Relaxed structures: IrPd on amorphous ZrO2

The learned potential PET-MAD made the oxide and the electrode by melting and quenching. DFT then relaxed the atoms toward forces of 0.1 eV/Å.

A periodic stack of oxide and electrode (Ir42O84Pd42Zr42), relaxed in r2SCAN:
210
Lattice="10.5 0 0 0 10.5 0 0 0 26.7329" pbc="T T T"
Zr 3.407 2.884 0.091
O 6.626 5.778 0.052
Zr 0.996 6.354 0.283
Zr 9.34 9.74 0.614
O 7.963 8.073 0.747
Zr 9.989 2.736 0.823
Zr 6.735 1.449 1.001
O 0.415 4.621 1.083
O 0.174 8.133 1.138
O 0.203 0.781 1.219
O 3.485 0.857 1.187
O 5.231 3.138 1.213
O 5.001 8.54 1.294
O 7.967 3.22 1.391
Zr 6.738 4.859 1.844
O 7.678 10.293 1.795
O 4.813 5.986 1.883
O 2.586 3.053 2.033
O 2.072 6.463 2.131
O 2.529 9.183 2.172
Zr 1.882 0.641 2.447
Zr 7.072 8.397 2.467
Zr 3.837 7.605 2.763
O 10.436 2.896 2.921
O 7.585 6.371 2.896
O 5.909 1.345 3
Zr 1.335 4.508 3.082
Zr 0.775 8.039 3.143
Zr 4.38 2.871 3.247
O 0.011 6.123 3.549
O 8.897 8.48 3.462
O 0.565 10.064 3.629
O 5.995 4.204 3.656
O 5.484 8.191 3.932
O 2.991 1.36 4.037
O 8.605 1.153 4.074
O 3.225 4.503 4.06
O 2.512 7.747 4.363
Zr 8.898 6.636 4.635
Zr 6.685 1.092 4.896
Zr 9.626 2.817 4.906
O 8.573 4.649 4.931
O 0.908 3.921 5.04
Zr 9.62 10.107 5.1
O 5.026 2.489 5.255
O 10.451 8.098 5.404
O 7.585 9.71 5.505
Zr 6.463 4.373 5.623
O 7.053 6.65 5.739
O 5.185 10.451 5.861
Zr 3.447 1.034 5.986
O 10.254 1.26 6.025
O 7.557 2.611 5.973
Zr 5.946 8.406 5.982
Zr 2.755 4.458 6.067
O 2.062 10.106 6.216
Zr 2.114 8.053 6.313
O 4.739 4.981 6.433
O 1.801 6.08 6.73
O 4.121 8.002 6.66
O 2.675 2.625 6.899
Pd 7.743 6.077 7.79
Pd 5.987 0.405 8.051
Pd 1.183 10.48 8.129
Pd 7.472 2.74 8.212
Pd 9.626 4.412 8.155
Pd 1.063 2.615 8.406
Pd 0.578 6.653 8.415
Pd 5.363 5.336 8.57
Pd 5.223 8.448 8.681
Pd 8.134 8.472 8.664
Pd 2.821 4.778 8.893
Pd 8.791 0.471 9.133
Pd 2.575 8.493 9.188
Pd 4.86 2.784 9.27
Pd 3.673 0.386 9.614
Ir 10.487 8.879 9.795
Ir 9.504 2.735 10.224
Pd 7.618 4.678 10.179
Ir 0.642 4.608 10.278
Ir 6.675 9.96 10.309
Ir 3.986 6.625 10.361
Ir 0.581 0.776 10.513
Ir 9.393 6.632 10.452
Pd 6.698 7.149 10.509
Ir 2.602 2.675 10.559
Pd 6.995 2.122 10.827
Ir 1.472 7.04 11.132
Ir 5.297 4.396 11.36
Ir 2.751 4.893 11.776
Pd 3.523 8.838 11.797
Ir 5.063 0.673 11.896
Pd 8.688 8.85 11.884
Ir 2.485 0.723 12.143
Ir 0.813 9.269 12.237
Pd 8.943 0.987 12.449
Pd 0.6 2.865 12.412
Ir 6.109 8.932 12.516
Ir 10.469 5.562 12.607
Ir 5.145 6.607 12.584
Pd 8.496 3.705 12.724
Pd 7.849 6.313 12.88
Ir 3.91 2.846 12.966
Ir 6.41 2.19 13.498
Pd 2.705 7.078 13.718
Ir 5.76 4.593 14.032
Ir 2.053 4.514 14.135
Ir 10.49 7.599 14.186
Ir 2.741 9.7 14.241
Ir 1.96 1.776 14.428
Ir 10.456 10.37 14.402
Ir 5.389 10.478 14.438
Pd 8.07 8.63 14.55
Ir 9.965 2.441 14.811
Pd 5.542 7.793 14.793
Ir 7.984 0.769 14.997
Ir 9.821 5.072 14.989
Ir 7.662 3.5 15.444
Ir 3.922 3.226 15.611
Ir 7.407 6.06 15.574
Pd 4.095 5.866 15.839
Ir 1.466 6.28 15.963
Ir 3.561 0.713 16.152
Ir 1.123 8.886 16.159
Ir 5.951 1.721 16.325
Ir 1.325 3.567 16.409
Pd 3.68 8.535 16.495
Ir 0.842 0.991 16.626
Ir 6.601 9.626 16.627
Ir 9.573 7.313 16.666
Ir 9.253 9.837 16.786
Pd 5.758 4.253 17.266
Pd 9.329 2.876 17.419
Ir 6.034 7.261 17.38
Pd 2.882 5.079 18.029
Pd 0.072 5.186 17.961
Pd 8.019 5.605 18.042
Pd 2.884 2.262 18.172
Pd 4.924 0.202 18.344
Pd 7.612 0.962 18.344
Pd 1.365 7.544 18.401
Pd 2.245 10.092 18.423
Pd 8.044 8.598 18.685
Pd 10.212 0.416 18.956
Pd 4.123 8.137 19.052
O 6.469 3.506 19.709
O 4.532 5.582 19.982
O 8.382 5.525 20.197
O 5.37 0.575 20.372
Zr 6.46 6.552 20.378
O 3.244 2.445 20.516
O 8.062 1.516 20.563
O 1.121 7.379 20.604
O 7.031 8.471 20.567
Zr 10.449 5.685 20.676
O 10.183 3.551 20.841
Zr 4.862 3.681 20.823
O 1.875 4.918 20.938
Zr 8.061 3.492 21.023
Zr 0.751 9.385 21.048
O 1.301 0.848 21.219
Zr 3.166 6.63 21.223
Zr 3.621 0.391 21.342
O 2.914 9.037 21.331
Zr 7.081 10.431 21.292
O 9.251 9.599 21.499
Zr 1.493 2.942 21.564
O 6.539 4.919 21.832
O 5.113 7.263 21.841
O 3.933 4.693 22.437
O 5.627 2.595 22.506
O 10.014 5.997 22.553
O 5.345 10.216 22.742
O 3.088 1.323 23.093
O 8.542 3.466 23.088
O 0.668 8.98 23.146
O 2.85 6.936 23.207
O 7.724 0.542 23.304
O 1.388 3.525 23.518
Zr 9.176 9.579 23.537
Zr 5.366 8.252 23.584
O 7.453 8.308 23.663
Zr 6.037 4.405 23.768
O 10.192 0.873 24.134
Zr 5.09 1.407 24.195
Zr 2.896 4.961 24.185
Zr 9.69 5.082 24.305
O 7.678 5.59 24.354
O 4.868 5.932 24.548
Zr 1.983 8.239 24.525
O 3.786 9.202 24.496
Zr 8.509 2.049 24.551
Zr 1.635 1.266 24.673
O 4.211 3.383 24.756
O 1.228 6.139 24.92
O 6.6 2.678 24.961
O 3.56 1.182 25.544
O 9.232 8.978 25.495
O 9.595 3.452 25.574
Zr 7.767 7.284 25.616
O 5.759 8.008 25.618
O 1.677 9.98 25.661
O 9.557 6.292 25.976
O 5.731 0.425 26.272
O 1.456 2.488 26.253
O 3.102 4.993 26.405
O 2.874 7.686 26.421
O 8.565 1.188 26.553
Zr 4.683 6.508 26.609
Zr 3.864 9.789 26.658

A periodic stack of oxide and electrode (Ir42O84Pd42Zr42), relaxed in r2SCAN:
210
Lattice="10.5 0 0 0 10.5 0 0 0 26.7357" pbc="T T T"
O 3.081 8.658 0.15
O 8.305 10.104 0.054
Zr 7.14 1.336 0.167
Zr 2.418 3.187 0.29
O 3.235 1.252 0.465
Zr 9.615 3.458 0.518
Zr 7 5.993 0.56
O 0.944 4.578 0.986
O 0.385 2.138 1.381
O 7.883 2.815 1.417
O 3.161 6.42 1.404
O 0.27 7.314 1.354
O 8.828 5.191 1.48
Zr 9.157 8.897 1.49
Zr 2.088 8.474 1.853
O 5.92 1.207 1.964
O 3.564 3.398 2.033
O 5.99 5.101 2.073
O 0.502 9.758 2.135
Zr 3.966 1.348 2.506
O 7.97 7.656 2.469
O 3.457 9.839 2.544
O 8.587 0.021 2.585
Zr 0.249 5.646 2.716
Zr 4.004 5.289 2.883
Zr 10.407 1.029 3.01
Zr 7.604 4.041 3.168
O 5.992 9.319 3.426
O 2.014 1.405 3.617
O 2.472 7.78 3.691
Zr 6.918 0.679 3.845
O 1.903 5.036 3.777
O 8.68 2.148 3.93
O 6.159 2.909 3.926
O 9.539 4.543 3.895
O 4.967 6.912 3.915
O 10.375 6.999 4.244
Zr 7.075 7.794 4.269
Zr 4.196 8.985 4.322
O 4.718 0.78 4.445
O 7.234 5.626 4.533
O 4.173 4.483 4.84
O 10.48 0.612 5.034
O 7.878 9.654 5.012
Zr 1.414 7.624 5.48
Zr 1.903 0.961 5.576
O 2.605 9.533 5.58
Zr 9.146 5.638 5.675
Zr 5.299 2.679 5.758
Zr 2.163 4.339 5.755
O 7.016 1.511 5.922
O 0.7 2.924 5.927
O 5.53 8.119 5.933
Zr 9.15 2.11 5.962
Zr 5.059 6.073 5.996
O 3.231 2.471 6.105
O 3.064 6.499 6.094
O 8.172 7.332 6.075
O 0.626 5.765 6.399
O 0.072 8.698 6.485
O 8.676 3.929 6.571
O 5.879 4.334 6.731
Zr 8.685 9.197 6.788
O 9.282 0.642 7.402
Pd 6.012 0.81 8.143
Pd 5.982 8.598 8.086
Pd 3.287 1.931 8.286
Pd 3.19 7.382 8.291
Pd 0.716 3.316 8.435
Pd 3.044 4.694 8.426
Pd 0.771 0.702 8.454
Ir 0.59 5.957 8.527
Pd 0.718 8.582 8.493
Pd 5.559 3.393 8.665
Pd 5.546 6.066 8.834
Pd 8.435 3.288 8.87
Pd 8.452 5.998 8.932
Ir 8.451 0.625 9.312
Ir 8.464 8.581 9.431
Pd 3.946 10.033 9.415
Ir 6.369 9.655 10.475
Ir 6.773 1.971 10.613
Ir 4.425 7.686 10.614
Ir 2.049 0.741 10.702
Ir 10.152 1.985 10.726
Ir 2.021 3.316 10.706
Pd 10.034 4.639 10.707
Pd 2.088 5.951 10.669
Ir 2.062 8.584 10.704
Ir 10.232 9.814 10.743
Ir 4.211 2.039 10.773
Ir 6.973 4.576 10.75
Ir 4.355 4.685 10.839
Ir 10.237 7.231 10.759
Pd 6.931 7.122 10.877
Ir 8.367 0.55 12.148
Ir 8.344 3.166 12.449
Ir 5.695 0.617 12.53
Ir 5.695 3.261 12.623
Pd 8.435 5.82 12.642
Pd 8.436 8.489 12.642
Ir 0.604 0.653 12.82
Ir 0.541 3.295 12.786
Pd 3.058 7.286 12.828
Ir 5.539 8.573 12.79
Pd 5.434 5.922 12.867
Ir 0.652 8.566 12.921
Pd 3.128 10.084 12.947
Ir 0.621 5.868 12.953
Pd 3.104 3.832 13.105
Pd 4.244 1.726 14.347
Pd 9.487 1.887 14.507
Pd 7.03 9.891 14.54
Ir 6.893 2.002 14.608
Pd 6.958 4.593 14.622
Ir 6.941 7.263 14.63
Ir 1.67 2.026 14.72
Ir 9.702 7.199 14.696
Pd 9.744 4.528 14.757
Ir 2.275 5.748 14.829
Pd 9.795 9.819 14.902
Ir 4.355 7.717 15.036
Ir 1.666 8.146 15.309
Pd 4.42 4.201 15.54
Ir 3.357 10.05 15.7
Ir 5.616 0.655 16.366
Ir 8.277 5.947 16.509
Ir 1.115 0.32 16.647
Ir 8.114 0.683 16.643
Ir 8.122 3.262 16.579
Ir 1.938 4.053 16.628
Ir 5.759 6.192 16.612
Ir 0.449 6.197 16.701
Ir 3.331 1.89 16.759
Ir 10.487 2.513 16.794
Pd 7.664 8.579 16.851
Pd 3.206 6.393 17.302
Pd 4.962 8.582 17.409
Pd 10.222 8.63 17.404
Pd 2.305 8.88 17.906
Pd 4.12 3.918 18.289
Pd 6.226 2.031 18.371
Pd 9.92 4.461 18.368
Pd 6.845 4.675 18.396
Pd 9.829 0.717 18.597
Pd 4.038 0.441 18.676
Pd 1.772 2.273 18.814
Pd 8.747 6.737 18.89
O 4.768 9.132 19.608
O 8.282 8.777 19.71
O 1.282 5.723 19.964
Zr 3.001 6.585 20.032
O 1.82 8.515 20.099
O 6.311 3.341 20.192
Zr 10.227 8.565 20.373
O 9.312 3.647 20.506
Zr 6.556 9.225 20.544
O 10.087 0.076 20.67
O 3.937 4.953 20.696
Zr 4.432 3.091 21.056
Zr 3.244 9.789 21.06
O 9.386 6.666 21.187
O 3.068 1.486 21.331
Zr 0.117 4.948 21.365
O 7.42 0.265 21.598
Zr 7.673 3.419 21.708
O 3.688 7.708 21.663
O 6.614 7.652 21.761
O 5.049 9.952 22.063
O 5.828 2.471 22.534
O 10.164 8.805 22.478
Zr 9.319 0.161 22.56
O 1.058 3.556 22.665
O 2.075 9.933 22.73
O 1.473 6.195 22.755
O 9.121 4.597 22.9
O 6.666 4.861 22.894
Zr 8.14 6.498 22.925
O 8.397 2.09 23.056
O 3.67 3.468 23.136
Zr 2.192 1.58 23.199
Zr 4.989 7.767 23.228
Zr 6.256 0.633 23.35
O 0.228 1.186 23.609
Zr 1.255 8.113 23.736
Zr 2.334 4.77 23.955
O 4.329 5.945 24.14
O 7.897 10.091 24.092
Zr 9.88 3.062 24.185
O 9.653 6.905 24.154
O 6.854 7.325 24.235
O 3.607 0.992 24.41
Zr 5.5 3.934 24.385
O 5.443 9.461 24.415
O 3.308 8.267 24.513
O 6.17 2.012 25.148
O 1.465 3.07 25.1
O 1.774 6.199 25.393
O 0.558 8.516 25.495
O 9.809 4.651 25.556
Zr 7.093 8.861 25.607
O 8.934 2.2 25.814
Zr 3.969 10.172 25.843
O 3.694 4.313 25.884
O 6.637 4.727 25.855
Zr 10.32 6.615 26.034
Zr 3.675 6.765 26.118
O 5.63 7.34 26.596
O 8.422 7.488 26.617
O 5.803 10.215 26.643

A periodic stack of oxide and electrode (Ir42O84Pd42Zr42), relaxed in r2SCAN:
210
Lattice="10.5 0 0 0 10.5 0 0 0 26.8903" pbc="T T T"
O 2.742 2.395 0.02
Zr 3.954 4.209 0.19
Zr 7.564 9.671 0.2
O 9.128 3.574 0.334
O 5.64 5.456 0.304
Zr 7.367 2.307 0.507
O 1.601 8.313 0.508
O 5.281 2.535 0.63
O 0.661 1.001 0.923
O 2.728 5.685 0.877
O 9.679 9.143 0.976
O 3.156 0.028 1.106
O 5.989 0.236 1.208
O 8.425 0.779 1.386
O 7.993 5.855 1.438
O 0.147 6 1.639
O 0.996 3.512 1.7
Zr 6.059 6.936 1.673
O 4.598 8.357 1.775
Zr 2.33 1.775 2.13
Zr 9.278 7.452 2.227
O 7.31 8.554 2.18
Zr 2.633 8.798 2.176
O 3.652 3.693 2.327
O 7.322 3.345 2.372
Zr 9.342 4.247 2.452
Zr 9.877 0.201 2.644
Zr 1.995 5.064 2.847
Zr 5.473 9.949 3.125
O 1.551 10.483 3.06
O 4.098 1.131 3.216
O 9.817 2.23 3.206
Zr 5.505 2.709 3.156
O 2.198 7.113 3.264
O 5.805 6.426 3.524
O 10.23 8.606 3.547
O 8.79 6.018 3.703
O 6.479 1.068 3.926
O 0.259 4.556 4.02
O 3.658 9.205 4.089
O 2.085 2.405 4.194
O 8.882 10.452 4.408
O 2.876 5.195 4.747
O 6.291 9.168 4.838
O 5.275 3.502 4.91
Zr 2.561 0.325 5.017
Zr 0.075 2.596 5.113
Zr 6.407 7.162 5.286
Zr 2.699 7.269 5.258
O 0.588 0.654 5.516
Zr 9.436 5.677 5.584
Zr 7.395 0.168 5.708
Zr 10.178 9.099 5.663
O 8.956 3.639 5.768
O 0.651 6.817 5.845
O 8.548 7.689 5.793
Zr 3.216 3.498 5.926
O 1.849 9.049 5.985
O 7.258 5.52 6.078
O 4.556 7.204 6.08
O 3.493 1.476 6.328
O 1.28 3.592 6.452
O 6.867 1.825 6.639
Zr 6.439 3.797 6.628
O 8.94 10.138 6.917
O 4.562 4.204 7.26
Pd 1.122 5.957 7.927
Pd 8.099 7.609 8.016
Pd 5.263 7.992 7.973
Pd 8.339 2.521 8.231
Pd 1.092 8.635 8.241
Pd 0.619 3.155 8.39
Pd 10.174 0.449 8.527
Pd 6.031 0.076 8.59
Pd 2.875 1.427 8.604
Pd 9.146 5.194 8.737
Pd 5.302 2.767 8.983
Pd 3.163 4.303 9.126
Pd 3.144 9.417 9.832
Pd 8.22 9.555 9.911
Pd 5.142 6.181 9.974
Pd 2.575 6.9 10.039
Ir 10.239 7.268 9.99
Ir 7.122 4.302 10.139
Ir 1.102 1.497 10.431
Ir 7.645 6.826 10.381
Ir 5.674 8.749 10.359
Ir 7.231 1.733 10.457
Ir 9.499 3.114 10.477
Pd 0.957 4.91 10.542
Pd 4.621 0.819 10.793
Ir 0.579 9.516 10.797
Ir 2.727 3.119 11.47
Ir 9.38 0.766 11.566
Ir 5.275 3.176 11.636
Pd 9.363 5.459 12.043
Pd 3.916 5.411 12.165
Ir 3.785 8.031 12.211
Pd 9.071 8.339 12.19
Pd 2.592 0.194 12.294
Pd 6.812 10.477 12.287
Pd 1.149 7.453 12.361
Pd 6.63 5.21 12.571
Ir 6.396 7.781 12.581
Ir 0.336 2.591 12.727
Pd 8.069 2.96 12.79
Pd 1.521 4.962 13.284
Ir 4.997 1.44 13.486
Ir 0.343 0.001 13.613
Ir 2.648 2.448 13.921
Ir 4.886 9.499 14.004
Ir 4.803 3.892 14.151
Ir 8.243 6.544 14.216
Ir 2.31 8.944 14.287
Ir 7.713 9.092 14.315
Pd 8.47 0.986 14.471
Ir 9.756 4.309 14.547
Ir 3.405 6.598 14.557
Ir 10.228 8.192 14.64
Ir 7.17 4.305 15.089
Ir 5.92 7.426 15.202
Ir 0.504 2.033 15.304
Pd 3.523 0.68 15.61
Ir 1.018 6.084 15.624
Pd 6.198 1.872 15.83
Ir 2.817 4.173 15.827
Ir 5.105 5.336 16.205
Ir 10.291 10.274 16.16
Ir 3.813 8.62 16.355
Ir 6.132 9.702 16.352
Ir 8.668 2.874 16.561
Ir 8.953 5.657 16.605
Ir 8.307 8.195 16.596
Ir 1.316 8.354 16.744
Ir 0.471 3.985 16.979
Ir 8.109 0.432 17.143
Ir 2.166 2.046 17.363
Pd 4.621 3.16 17.615
Pd 3.068 6.396 17.564
Pd 5.725 7.404 17.899
Pd 6.935 4.774 18.016
Pd 4.648 0.437 18.065
Ir 1.843 10.315 18.242
Pd 10.26 1.643 18.353
Pd 0.339 6.391 18.363
Pd 9.81 9.321 18.577
Pd 7.132 2.148 18.697
Pd 2.359 4.131 18.959
Pd 8.228 6.995 18.96
Pd 7.022 9.762 19.227
O 4.324 1.239 20.013
O 4.237 7.901 20.06
O 1.521 5.726 20.152
O 2.161 10.042 20.219
O 5.029 5.089 20.329
O 6.679 3.014 20.623
Zr 4.681 3.06 20.645
Zr 4.243 9.821 20.598
Zr 3.404 6.292 20.702
O 9.948 8.619 20.716
Zr 7.187 4.986 20.772
O 0.189 1.959 21.029
Zr 0.368 10.472 21.133
O 9.231 4.928 21.237
Zr 0.122 6.675 21.363
O 6.17 9.682 21.409
O 6.811 6.895 21.628
Zr 7.994 8.75 21.671
O 1.902 7.651 22.029
Zr 10.378 3.486 22.252
O 9.05 10.38 22.457
O 4.1 2.693 22.555
O 3.827 10.283 22.623
O 3.87 5.755 22.653
O 6.294 4.529 22.761
O 0.887 5.25 22.752
O 9.302 7.38 22.805
O 1.325 10.34 22.905
Zr 5.818 6.58 23.302
O 6.749 1.259 23.45
O 1.6 2.896 23.476
O 9.132 2.836 23.577
Zr 2.676 1.203 23.656
O 7.167 8.662 23.651
O 4.495 8.119 23.753
Zr 2.41 8.444 23.805
Zr 5.583 10.005 23.77
Zr 2.534 4.785 23.907
Zr 5.767 3.023 23.979
Zr 8.717 0.981 24.155
O 7.32 6.18 24.563
O 4.495 1.336 24.72
Zr 8.884 7.712 24.732
O 2.507 6.618 24.89
O 4.219 4.116 25.01
O 0.572 8.188 25.016
O 2.48 10.183 25.218
O 0.091 1.28 25.332
O 9.084 9.667 25.412
O 6.957 3.576 25.632
O 1.408 4.463 25.756
O 5.624 9.709 25.785
O 7.531 1 25.894
O 9.648 6.153 25.887
Zr 0.536 9.92 26.288
Zr 7.739 5.342 26.352
Zr 1.146 6.483 26.479
Zr 0.589 2.814 26.636
O 7.525 7.698 26.568
Zr 4.473 0.656 26.695

A periodic stack of oxide and electrode (Ir42O84Pd42Zr42), relaxed in r2SCAN:
210
Lattice="10.5 0 0 0 10.5 0 0 0 26.501" pbc="T T T"
Zr 6.872 9.041 0.049
O 8.303 3.465 0.09
Zr 7.382 5.642 0.055
Zr 3.26 9.931 0.054
O 7.735 0.36 0.188
Zr 6.413 2.135 0.234
Zr 3.828 6.372 0.386
O 1.834 6.431 0.562
O 10.046 1.679 0.942
O 7.949 7.625 1.111
O 0.202 4.157 1.152
O 2.248 0.59 1.276
O 3.44 8.329 1.296
O 10.179 9.437 1.28
O 4.901 1.746 1.636
O 3.071 4.477 1.659
O 10.37 6.909 1.894
O 5.746 9.41 1.892
O 7.676 4.994 2.019
Zr 8.985 3.311 2.129
O 5.073 6.459 2.067
O 7.299 2.155 2.152
Zr 0.597 0.591 2.409
Zr 1.281 5.458 2.372
Zr 3.565 2.797 2.716
Zr 9.127 8.213 2.886
Zr 6.319 0.536 3.064
Zr 4.385 8.246 3.114
O 8.142 10.053 3.199
Zr 6.335 5.543 3.392
O 1.853 1.933 3.481
O 9.78 1.901 3.528
O 10.015 4.506 3.613
O 2.534 6.902 3.57
O 4.891 4.061 3.78
O 0.118 9.681 3.907
O 7.641 7.071 3.992
O 4.67 1.509 4.245
O 2.133 4.353 4.235
O 3.062 9.366 4.307
O 5.632 9.481 4.432
O 10.209 7.173 4.566
O 5.09 6.824 4.706
O 7.266 1.487 4.834
Zr 0.536 3.082 4.809
O 7.313 4.395 4.862
Zr 8.973 0.432 5.008
Zr 1.431 8.254 4.98
Zr 3.414 5.593 5.21
Zr 8.995 5.65 5.347
Zr 5.814 2.925 5.389
Zr 6.632 8.011 5.842
O 8.199 9.251 5.802
Zr 4.239 10.419 5.817
O 10.465 1.506 5.948
O 10.196 4.351 6.23
O 2.307 6.853 6.212
O 4.557 4.34 6.347
Pd 1.408 0.011 6.636
O 5.255 1.476 6.724
O 7.803 6.576 6.666
O 5.147 8.938 6.854
Pd 9.649 9.157 7.418
Pd 7.055 0.385 7.794
Pd 2.925 3.561 7.826
Pd 1.981 8.149 7.913
Pd 9.542 1.292 8.338
Pd 5.295 5.118 8.27
Pd 3.157 0.732 8.423
Pd 9.725 3.967 8.36
Pd 5.306 2.381 8.758
Pd 5.478 8.13 8.881
Pd 7.894 6.628 8.973
Pd 1.233 5.521 9.099
Ir 10.283 7.793 9.448
Ir 0.892 10.083 9.396
Pd 1.269 2.437 9.568
Ir 7.474 4.097 9.631
Ir 3.524 6.626 9.667
Pd 8.106 9.413 9.664
Ir 7.622 1.57 10.102
Ir 3.233 9.248 10.081
Pd 5.486 10.486 10.218
Ir 3.522 4.04 10.4
Ir 5.615 5.543 10.809
Ir 9.606 3.313 10.918
Ir 3.393 1.492 11.008
Ir 9.74 6.012 11.102
Pd 9.78 0.59 11.213
Ir 5.72 2.962 11.224
Pd 1.605 7.43 11.303
Pd 7.386 7.521 11.498
Ir 4.812 7.961 11.527
Ir 1.325 4.551 11.584
Ir 9.823 8.575 11.916
Ir 1.681 10.05 11.963
Ir 7.749 4.779 12.111
Ir 7.311 10.281 12.097
Ir 1.159 2.086 12.203
Ir 3.476 5.85 12.307
Ir 7.891 2.268 12.734
Pd 4.678 0.297 12.929
Pd 2.867 3.333 13.61
Ir 9.999 3.807 13.605
Pd 5.825 6.006 13.574
Pd 0.854 6.186 13.569
Pd 8.699 6.713 13.718
Pd 3.279 8.361 13.68
Pd 5.411 2.838 13.806
Pd 6.037 8.628 13.84
Pd 10.043 1.096 13.977
Ir 8.653 9.339 14.078
Ir 2.376 0.721 14.185
Ir 0.703 8.974 14.167
Ir 6.911 0.632 14.566
Ir 7.574 4.269 14.623
Ir 3.351 5.72 14.765
Ir 1.411 4.281 15.583
Ir 4.657 0.243 15.757
Ir 9.161 2.748 15.936
Ir 5.329 4.792 15.927
Ir 9.646 5.46 15.917
Ir 7.224 6.706 15.968
Ir 1.48 7.029 15.954
Ir 2.414 9.439 16.038
Pd 4.565 7.715 16.101
Ir 9.577 8.088 16.13
Ir 6.362 2.417 16.247
Pd 3.539 2.66 16.238
Ir 9.06 0.24 16.285
Ir 6.91 9.158 16.29
Pd 1.012 1.634 16.378
Ir 7.64 4.489 17.242
Pd 3.023 5.418 17.499
Ir 0.498 9.578 17.71
Pd 10.491 4.007 17.926
Pd 2.91 0.456 18.048
Pd 5.546 0.962 18.225
Pd 5.694 6.221 18.222
Pd 0.335 6.755 18.211
Pd 8.228 2.031 18.311
Pd 2.815 8.112 18.298
Pd 5.182 3.609 18.371
Pd 5.619 8.842 18.466
Pd 8.354 9.359 18.47
O 0.248 10.226 19.671
O 7.172 6.025 19.857
O 0.253 3.131 19.954
O 2.674 1.358 20.178
O 5.333 0.626 20.336
O 10.233 6.822 20.293
Zr 7.32 0.418 20.444
O 4.654 4.365 20.491
O 2.436 8.11 20.48
O 5 8.365 20.499
O 7.669 2.387 20.594
Zr 6.77 4.173 20.645
Zr 3.747 6.514 20.834
Zr 0.594 1.388 20.853
Zr 0.081 4.945 20.854
Zr 0.446 8.624 20.862
Zr 6.865 7.572 20.951
O 8.271 9.112 21.043
Zr 3.707 10.06 21.043
Zr 3.37 2.97 21.276
O 2.217 5.08 21.251
O 8.634 4.672 21.625
O 9.352 0.965 21.786
O 1.792 10.064 21.994
O 5.434 6.477 22.126
O 1.523 2.541 22.317
O 4.01 1.418 22.502
O 6.881 0.372 22.558
O 6.371 3.51 22.559
O 0.202 5.492 22.835
O 3.068 7.133 22.817
O 7.883 7.309 22.807
O 10.417 8.688 22.856
O 4.375 9.298 22.894
Zr 8.061 2.17 22.999
O 3.556 3.901 23.163
Zr 8.473 9.372 23.293
Zr 8.746 5.589 23.53
Zr 2.09 5.46 23.594
Zr 2.001 8.83 23.814
Zr 5.189 0.439 23.999
O 9.164 3.519 24.038
Zr 5.06 7.469 24.019
Zr 2.405 2.164 24.177
O 8.883 0.625 24.26
Zr 5.313 3.948 24.345
O 6.483 9.076 24.388
O 6.924 5.354 24.487
O 2.953 0.158 24.582
O 6.609 2.07 24.609
O 1.209 7.033 24.646
O 4.057 5.668 24.884
O 1.557 3.989 24.951
O 4.22 2.343 25.124
O 0.658 1.596 25.151
O 3.577 8.206 25.229
O 8.968 8.76 25.347
O 9.292 5.922 25.61
O 1.1 9.328 25.68
Zr 10.296 3.336 25.81
O 5.18 0.022 26.05
Zr 9.816 0.125 26.008
O 5.848 7.145 26.071
Zr 0.093 7.516 26.369
O 5.801 4.152 26.471
